Relaxed structures from a DFT study of B on Ge's site next to a vacancy of Si in SiGe (F-43m)

They can include metastable forms and reference structures, such as a clean host or a free molecule. Learned potentials proposed many of the starting structures, and made any amorphous part.

A periodic cell (BGe127Si127, charge +1), relaxed in r2SCAN:
255
Lattice="-11.0935 11.0935 11.0935 11.0935 -11.0935 11.0935 11.0935 11.0935 -11.0935" pbc="T T T"
Si 9.705 9.709 -9.705
Ge 13.864 8.318 -8.317
Si 6.935 9.708 -6.928
Si 12.476 9.704 -6.933
Ge 13.862 5.546 -5.543
Ge 5.545 8.318 -5.547
Ge 11.092 8.316 -5.543
Ge 8.328 11.092 -5.537
Ge 5.55 13.865 -5.548
Si 6.926 6.913 -4.178
Si 12.479 6.933 -4.155
Si 4.156 9.707 -4.156
Si 6.935 12.479 -4.159
Si 4.165 15.252 -4.162
Si 15.251 4.172 -4.148
Si 9.718 9.705 -4.148
Ge 5.542 5.521 -2.796
Ge 11.09 5.544 -2.777
Ge 8.323 8.306 -2.784
Ge 5.548 11.092 -2.773
Ge 2.781 13.866 -2.776
Ge 2.768 19.409 -2.764
Si 4.16 1.387 -1.387
Si 9.706 1.386 -1.388
Si 6.932 4.159 -1.388
Si 12.479 4.163 -1.388
Si 4.158 6.922 -1.398
Si 9.709 6.933 -1.388
Si 1.379 9.712 -1.378
Si 6.932 9.698 -1.394
Si 4.162 12.478 -1.386
Si 1.403 15.265 -1.398
Ge 2.774 0.004 0.002
Ge 19.416 0.001 -0.003
Ge 0 2.775 0
Ge 5.542 2.777 -0.001
Ge 11.094 2.774 -0.001
Ge 16.636 2.775 -0.003
Ge 8.32 5.548 -0.001
Ge 2.758 5.558 -0.003
Ge 13.869 5.554 0.001
Ge 5.545 8.311 -0.008
Ge 11.1 8.323 0.001
Ge 2.775 11.094 0.003
Ge 8.321 11.09 -0.003
Ge 0.023 13.881 -0.014
Ge 5.547 13.87 -0.003
Ge 2.781 16.643 0.001
Ge 0.002 19.422 0.001
Si 15.248 -1.385 1.385
Si 1.385 1.389 1.388
Si 6.933 1.387 1.387
Si 12.479 1.386 1.385
Si 18.027 1.387 1.386
Si -1.388 4.161 1.387
Si 4.15 4.167 1.388
Si 9.711 4.165 1.384
Si 15.253 4.161 1.386
Si 6.932 6.932 1.385
Si 12.491 6.945 1.385
Si 1.365 6.952 1.393
Si 4.161 9.702 1.385
Si 9.707 9.707 1.386
Si 1.385 12.482 1.386
Si 6.933 12.481 1.386
Si 4.162 15.253 1.389
Si 1.384 18.025 1.379
Ge 13.867 -2.775 2.775
Ge 19.41 -2.771 2.773
Ge 0 0.002 2.776
Ge 5.545 -0.001 2.775
Ge 11.093 -0.002 2.772
Ge 16.639 -0.001 2.774
Ge -2.77 2.775 2.778
Ge 2.764 2.782 2.775
Ge 8.322 2.776 2.772
Ge 13.868 2.772 2.77
Ge 5.544 5.547 2.772
Ge -0.027 5.57 2.778
Ge 11.101 5.555 2.774
Ge 2.771 8.321 2.775
Ge 8.318 8.322 2.77
Ge -0.001 11.093 2.774
Ge 5.545 11.093 2.774
Ge 2.775 13.864 2.773
Ge -0.004 16.637 2.778
Si -1.447 12.458 4.109
Si 15.25 -4.161 4.163
Si 6.935 -1.392 4.159
Si 12.476 -1.387 4.163
Si -1.38 1.386 4.17
Si 4.154 1.389 4.159
Si 9.705 1.385 4.158
Si 15.252 1.389 4.162
Si -4.16 4.161 4.16
Si 1.374 4.172 4.162
Si 6.931 4.159 4.158
Si 12.482 4.158 4.154
Si 4.159 6.93 4.163
Si 9.704 6.935 4.154
Si 15.245 6.925 4.168
Si -1.426 6.972 4.153
Si 1.385 9.704 4.163
Si 6.935 9.706 4.161
Si 12.471 9.699 4.168
Si 4.161 12.482 4.165
Si 1.379 15.245 4.155
Si -1.396 18.02 4.155
Si 4.157 18.023 4.16
Ge 5.545 -2.773 5.549
Ge 2.773 -0.001 5.549
Ge 8.317 0 5.545
Ge 13.864 -0.003 5.549
Ge 5.546 2.77 5.545
Ge 11.095 2.773 5.539
Ge 8.319 5.549 5.539
Ge -2.775 5.554 5.544
Ge -0.012 8.324 5.543
Ge 5.543 8.318 5.549
Ge -2.852 11.082 5.492
Ge 2.771 11.092 5.547
Ge 8.318 11.098 5.546
Ge -0.035 13.865 5.517
Ge -2.776 16.606 5.517
Ge 8.323 -5.536 5.561
Ge 11.092 -2.777 5.551
Ge 0.01 2.777 5.561
Ge 2.769 5.546 5.551
Ge 13.862 5.537 5.552
Ge 11.083 8.315 5.552
Ge 5.545 13.875 5.556
Si 9.709 -6.932 6.934
Si 12.479 -4.165 6.934
Si 4.157 -1.39 6.934
Si 9.698 -1.381 6.941
Si 6.934 1.388 6.935
Si 12.477 1.395 6.936
Si -1.386 4.163 6.934
Si 4.165 4.152 6.941
Si 9.717 4.171 6.917
Si -4.159 6.945 6.922
Si 1.381 6.933 6.934
Si 6.941 6.931 6.936
Si 12.481 6.935 6.932
Si -6.942 9.699 6.942
Si -1.426 9.714 6.895
Si 4.159 9.704 6.937
Si 9.704 9.713 6.932
Si -4.164 12.477 6.931
Si 1.365 12.474 6.915
Si 6.932 12.482 6.935
Si -1.398 15.243 6.927
Si 6.926 -4.141 6.955
Si 1.405 1.38 6.955
Ge 8.32 -8.319 8.319
Ge 5.542 -5.524 8.346
Ge 11.09 -5.542 8.323
Ge 2.776 -2.77 8.332
Ge 13.862 -2.777 8.321
Ge 0.022 -0.004 8.346
Ge 5.546 0 8.321
Ge 11.089 -0.004 8.324
Ge -2.772 2.774 8.319
Ge 8.334 2.788 8.296
Ge 0.004 5.544 8.323
Ge 5.542 5.543 8.324
Ge -5.548 5.555 8.312
Ge 11.097 5.551 8.316
Ge -2.775 8.323 8.314
Ge 2.769 8.316 8.321
Ge 8.319 8.328 8.318
Ge -5.55 11.091 8.32
Ge -0.027 11.089 8.297
Ge 5.544 11.096 8.32
Ge -2.78 13.861 8.321
Ge 2.759 13.87 8.31
Ge 8.317 -2.743 8.355
Ge 2.803 2.771 8.355
Si 6.932 -6.932 9.708
Si 12.479 -6.932 9.704
Si 9.696 -4.153 9.717
Si 4.167 -4.121 9.745
Si 1.425 -1.38 9.745
Si -1.386 1.386 9.708
Si 9.701 1.42 9.712
Si 1.393 4.15 9.717
Si -4.158 4.165 9.702
Si 6.966 4.155 9.711
Si -6.928 6.935 9.709
Si -1.386 6.933 9.704
Si 4.165 6.926 9.715
Si 9.717 6.95 9.696
Si -9.705 9.713 9.709
Si -4.16 9.707 9.706
Si 1.374 9.705 9.695
Si 6.931 9.709 9.708
Si 4.15 12.479 9.7
Si 6.911 -1.335 9.768
Si 4.211 1.365 9.767
Ge 8.314 -5.547 11.1
Ge 11.058 -2.743 11.096
Ge 8.284 0.118 11.129
Ge 5.663 2.738 11.128
Ge -0.001 2.768 11.1
Ge -2.772 5.548 11.093
Ge 2.803 5.512 11.096
Ge 8.334 5.571 11.079
Ge -5.543 8.322 11.096
Ge 0.01 8.306 11.09
Ge 5.546 8.322 11.097
Ge -2.77 11.089 11.093
Ge 2.764 11.092 11.085
Ge 5.535 -2.719 11.172
Ge 2.827 -0.011 11.172
Si 9.702 4.156 12.447
Si 6.929 -4.157 12.484
Si 9.645 -1.334 12.502
Si 1.389 1.383 12.484
Si 4.212 4.099 12.502
Si -1.386 4.159 12.481
Si -4.159 6.932 12.481
Si 1.405 6.912 12.487
Si 6.934 6.932 12.479
Si -6.935 9.706 12.479
Si -1.38 9.697 12.481
Si 4.273 -1.272 12.666
Ge 8.286 2.74 13.752
Ge 5.544 -5.546 13.869
Ge 2.781 -2.765 13.888
Ge 8.241 -2.718 13.878
Ge 0 -0.002 13.869
Ge 2.827 2.695 13.878
Ge -2.773 2.777 13.871
Ge -5.545 5.547 13.869
Ge 0.022 5.521 13.871
Ge 5.546 5.546 13.867
Ge -2.766 8.311 13.868
B 5.228 -0.318 14.185
Si 6.747 -1.272 15.14
Si 4.273 1.201 15.14
Si 1.425 4.122 15.247
Si 6.91 4.1 15.202
Si -1.387 1.387 15.253
Si -4.162 4.167 15.263
Si -1.376 6.922 15.256
Ge 5.525 -2.765 16.632
Ge 2.781 -0.021 16.632
Ge 5.535 2.695 16.586
Ge 0.006 2.772 16.637
Ge 2.776 5.535 16.637
Si 1.398 1.388 18.015
Si 4.166 4.122 17.988
Ge 0.008 -0.001 19.406
Ge 2.776 2.772 19.407
Si -1.382 1.389 20.795

A periodic cell (BGe127Si127, net moment 1 μB), relaxed in r2SCAN:
255
Lattice="-11.0935 11.0935 11.0935 11.0935 -11.0935 11.0935 11.0935 11.0935 -11.0935" pbc="T T T"
Ge 11.088 11.093 -8.321
Si 6.936 9.703 -6.927
Si 12.473 9.704 -6.937
Ge 13.863 5.546 -5.543
Ge 5.546 8.31 -5.547
Ge 11.092 8.317 -5.543
Ge 8.327 11.091 -5.537
Ge 5.549 13.866 -5.547
Si 9.705 4.159 -4.153
Si 6.933 6.927 -4.16
Si 12.481 6.935 -4.153
Si 6.934 12.479 -4.159
Si 4.162 15.251 -4.159
Si 15.253 4.174 -4.145
Si 9.72 9.707 -4.145
Ge 2.776 2.777 -2.776
Ge 8.317 2.771 -2.769
Ge 13.864 2.776 -2.771
Ge 5.541 5.527 -2.792
Ge 11.094 5.548 -2.769
Ge 8.322 8.318 -2.771
Ge 5.545 11.091 -2.774
Ge 2.773 13.867 -2.772
Ge 2.768 19.408 -2.761
Si 4.158 1.388 -1.384
Si 9.708 1.386 -1.386
Si 15.253 1.386 -1.386
Si 6.932 4.162 -1.386
Si 12.484 4.166 -1.383
Si 4.153 6.926 -1.397
Si 9.712 6.938 -1.383
Si 6.933 9.706 -1.386
Si 4.157 12.477 -1.386
Si 1.387 15.256 -1.389
Ge 2.772 0.003 0.003
Ge -0.002 2.778 0
Ge 5.539 2.782 0.001
Ge 11.097 2.774 0
Ge 16.642 2.775 0
Ge 2.744 5.573 0
Ge 8.321 5.551 0
Ge 13.873 5.556 0.002
Ge 5.541 8.316 -0.006
Ge 11.102 8.327 0.002
Ge 2.765 11.098 0.005
Ge 8.321 11.096 0
Ge 5.544 13.868 -0.003
Ge 2.772 16.639 0.002
Ge -0.002 19.413 0.002
Si 4.16 -1.386 1.387
Si 20.795 -1.39 1.388
Si 1.382 1.39 1.388
Si 6.936 1.39 1.386
Si 12.482 1.384 1.385
Si 18.029 1.387 1.389
Si 4.142 4.176 1.386
Si 9.714 4.168 1.385
Si 15.258 4.164 1.387
Si 6.931 6.936 1.385
Si 1.341 6.977 1.388
Si 12.496 6.95 1.386
Si 4.154 9.706 1.385
Si 9.71 9.712 1.387
Si 1.372 12.485 1.387
Si 6.933 12.483 1.389
Si 4.157 15.249 1.388
Si 1.385 18.026 1.387
Ge 2.772 -2.774 2.773
Ge 5.548 0.002 2.773
Ge 11.098 -0.005 2.771
Ge 16.64 -0.004 2.776
Ge -2.772 2.776 2.777
Ge 2.76 2.785 2.773
Ge 8.325 2.778 2.771
Ge 13.872 2.772 2.768
Ge -0.031 5.578 2.776
Ge 5.541 5.552 2.771
Ge 11.105 5.559 2.773
Ge 2.76 8.329 2.775
Ge 8.319 8.326 2.768
Ge -0.031 11.111 2.773
Ge 5.542 11.094 2.776
Ge 2.766 13.865 2.776
Ge -0.004 16.637 2.776
Ge 5.546 16.636 2.772
Ge -2.776 19.407 2.776
Si -1.43 6.985 4.148
Si -1.428 12.495 4.144
Si 6.937 -1.393 4.155
Si 12.482 -1.393 4.16
Si -1.384 1.386 4.166
Si 4.153 1.391 4.155
Si 9.708 1.383 4.155
Si 15.252 1.387 4.163
Si -4.16 4.164 4.161
Si 1.37 4.178 4.159
Si 6.93 4.162 4.155
Si 12.485 4.16 4.152
Si 4.153 6.935 4.16
Si 9.706 6.939 4.152
Si 15.248 6.93 4.17
Si 1.367 9.716 4.154
Si 6.933 9.706 4.163
Si 12.476 9.702 4.17
Si 4.156 12.483 4.166
Si 1.378 15.25 4.164
Si -1.391 18.019 4.164
Si 4.157 18.021 4.157
Ge 5.545 -2.779 5.539
Ge 11.093 -2.777 5.55
Ge 2.767 -0.001 5.539
Ge 8.317 0 5.542
Ge 5.546 2.771 5.542
Ge 11.098 2.774 5.534
Ge 2.769 5.547 5.55
Ge -2.774 5.56 5.542
Ge 8.32 5.552 5.534
Ge -0.014 8.328 5.544
Ge -2.842 11.094 5.495
Ge 2.763 11.093 5.546
Ge 8.319 11.096 5.547
Ge -0.017 13.864 5.546
Ge -2.777 16.623 5.546
Ge 8.323 -5.541 5.555
Ge 13.861 -0.003 5.551
Ge 0.005 2.777 5.555
Ge 13.863 5.54 5.551
Ge 5.543 8.315 5.551
Ge 11.086 8.317 5.551
Ge 5.543 13.875 5.556
Si 9.712 -6.93 6.933
Si 12.482 -4.166 6.932
Si 6.929 -4.146 6.945
Si 4.151 -1.395 6.916
Si 9.699 -1.382 6.938
Si 15.248 -1.391 6.935
Si 1.4 1.383 6.945
Si 6.933 1.386 6.931
Si 12.47 1.391 6.939
Si -1.384 4.166 6.933
Si 4.164 4.153 6.938
Si 9.719 4.172 6.908
Si -4.158 6.948 6.925
Si 1.38 6.936 6.932
Si 6.938 6.924 6.939
Si 12.481 6.934 6.934
Si -6.941 9.7 6.948
Si -1.426 9.718 6.898
Si 4.155 9.702 6.935
Si 9.704 9.709 6.935
Si -4.161 12.48 6.936
Si 1.379 12.481 6.934
Si 6.932 12.482 6.935
Ge 8.322 -8.317 8.318
Ge 5.544 -5.522 8.344
Ge 11.088 -5.536 8.325
Ge 2.777 -2.769 8.327
Ge 13.854 -2.772 8.324
Ge 8.309 -2.748 8.34
Ge 0.024 -0.002 8.344
Ge 5.532 -0.014 8.297
Ge 11.072 0.006 8.331
Ge -2.771 2.776 8.318
Ge 2.798 2.763 8.34
Ge 8.338 2.792 8.285
Ge 0.01 5.542 8.325
Ge 5.552 5.526 8.331
Ge 11.094 5.548 8.316
Ge -5.549 5.555 8.313
Ge -2.77 8.323 8.318
Ge 2.774 8.308 8.324
Ge 8.319 8.32 8.321
Ge -5.547 11.094 8.324
Ge -0.021 11.088 8.302
Ge 5.544 11.093 8.32
Si 9.71 -9.704 9.703
Si 6.935 -6.928 9.708
Si 12.476 -6.927 9.705
Si 4.168 -4.118 9.744
Si 9.693 -4.142 9.715
Si 1.428 -1.378 9.744
Si 12.459 -1.375 9.716
Si 6.912 -1.338 9.737
Si -1.382 1.389 9.708
Si 4.208 1.366 9.737
Si 9.671 1.414 9.719
Si 1.404 4.147 9.715
Si 6.96 4.125 9.719
Si -4.158 4.164 9.703
Si -6.932 6.931 9.712
Si -1.381 6.93 9.705
Si 4.171 6.913 9.716
Si 9.709 6.934 9.705
Si -9.71 9.709 9.712
Si -4.159 9.705 9.709
Si 1.379 9.7 9.697
Si 6.93 9.704 9.707
Ge 8.314 -5.539 11.098
Ge 11.017 -2.702 11.106
Ge 8.133 0.21 11.125
Ge 5.756 2.587 11.125
Ge 0.007 2.768 11.098
Ge 11.088 2.785 11.089
Ge -2.769 5.545 11.094
Ge 2.845 5.471 11.106
Ge 8.331 5.542 11.089
Ge -5.544 8.319 11.097
Ge 0.026 8.292 11.094
Ge 5.551 8.312 11.098
Ge -2.766 11.086 11.095
Ge 2.769 11.089 11.087
Ge 8.32 11.092 11.091
Ge 5.538 -2.712 11.158
Ge 2.834 -0.008 11.158
Si 9.703 -6.927 12.481
Si 6.928 -4.146 12.481
Si 9.577 -1.263 12.482
Si 1.4 1.382 12.481
Si 4.283 4.031 12.482
Si 9.694 4.148 12.487
Si -1.38 4.156 12.481
Si -4.158 6.929 12.481
Si 1.43 6.889 12.482
Si 6.938 6.919 12.48
Si -1.371 9.689 12.48
Si 4.159 9.702 12.478
Si 4.28 -1.266 12.66
Ge 8.277 2.731 13.799
Ge 5.547 -5.54 13.869
Ge 2.788 -2.758 13.886
Ge 8.238 -2.7 13.871
Ge 0.006 0.001 13.869
Ge 2.846 2.692 13.871
Ge -2.771 2.776 13.871
Ge 0.031 5.516 13.87
Ge 5.564 5.516 13.867
Ge -2.762 8.308 13.867
Ge 2.782 8.308 13.868
B 5.229 -0.317 14.186
Si 6.75 -1.263 15.145
Si 4.283 1.204 15.145
Si 1.438 4.117 15.241
Si 6.947 4.12 15.237
Si 4.169 6.915 15.247
Si -1.383 1.387 15.255
Si -4.161 4.164 15.26
Si -1.37 6.918 15.253
Ge 5.528 -2.759 16.635
Ge 2.787 -0.018 16.635
Ge 5.547 2.705 16.589
Ge 0.012 2.773 16.636
Ge 2.781 5.533 16.637
Si 1.4 1.389 18.018
Si 4.171 4.121 17.991
Ge 0.008 -0.001 19.407
